Relaxed crystal structures

Sb4Te2S (R-3m), relaxed in r2SCAN:
{"group": "R-3m", "cell": {"a": 4.183, "c": 44.628}, "sites": [["Sb", "6c", 0, 0, 0.1489], ["Sb", "6c", 0, 0, 0.2961], ["Te", "6c", 0, 0, 0.4096], ["S", "3a", 0, 0, 0]]}

Mg2Al2Te2S3 (P-3m1), relaxed in r2SCAN:
{"group": "P-3m1", "cell": {"a": 3.955, "c": 16.379}, "sites": [["Mg", "2d", "1/3", "2/3", 0.09], ["Al", "2d", "1/3", "2/3", 0.6998], ["Te", "2d", "1/3", "2/3", 0.3796], ["S", "1a", 0, 0, 0], ["S", "2d", "1/3", "2/3", 0.8324]]}

Ca2Al2Te2S3 (P-3m1), relaxed in r2SCAN:
{"group": "P-3m1", "cell": {"a": 4.124, "c": 16.905}, "sites": [["Ca", "2d", "1/3", "2/3", 0.0964], ["Al", "2d", "1/3", "2/3", 0.6884], ["Te", "2d", "1/3", "2/3", 0.3838], ["S", "1a", 0, 0, 0], ["S", "2d", "1/3", "2/3", 0.8165]]}

Cu2ZnGeTe2S2 (P1), relaxed in r2SCAN:
{"group": "P1", "cell": {"a": 5.663, "b": 5.665, "c": 6.855, "alpha": 113.5, "beta": 114.32, "gamma": 89.99}, "sites": [["Cu", "1a", 0.8483, 0.1517, 0], ["Cu", "1a", 0.1422, 0.8457, 0.5003], ["Zn", "1a", 0.6435, 0.445, 0.4995], ["Ge", "1a", 0.4258, 0.6521, 0.9999], ["Te", "1a", 0.0201, 0.2636, 0.7433], ["Te", "1a", 0.2638, 0.0252, 0.2579], ["S", "1a", 0.7695, 0.5268, 0.2424], ["S", "1a", 0.5197, 0.7816, 0.7564]]}
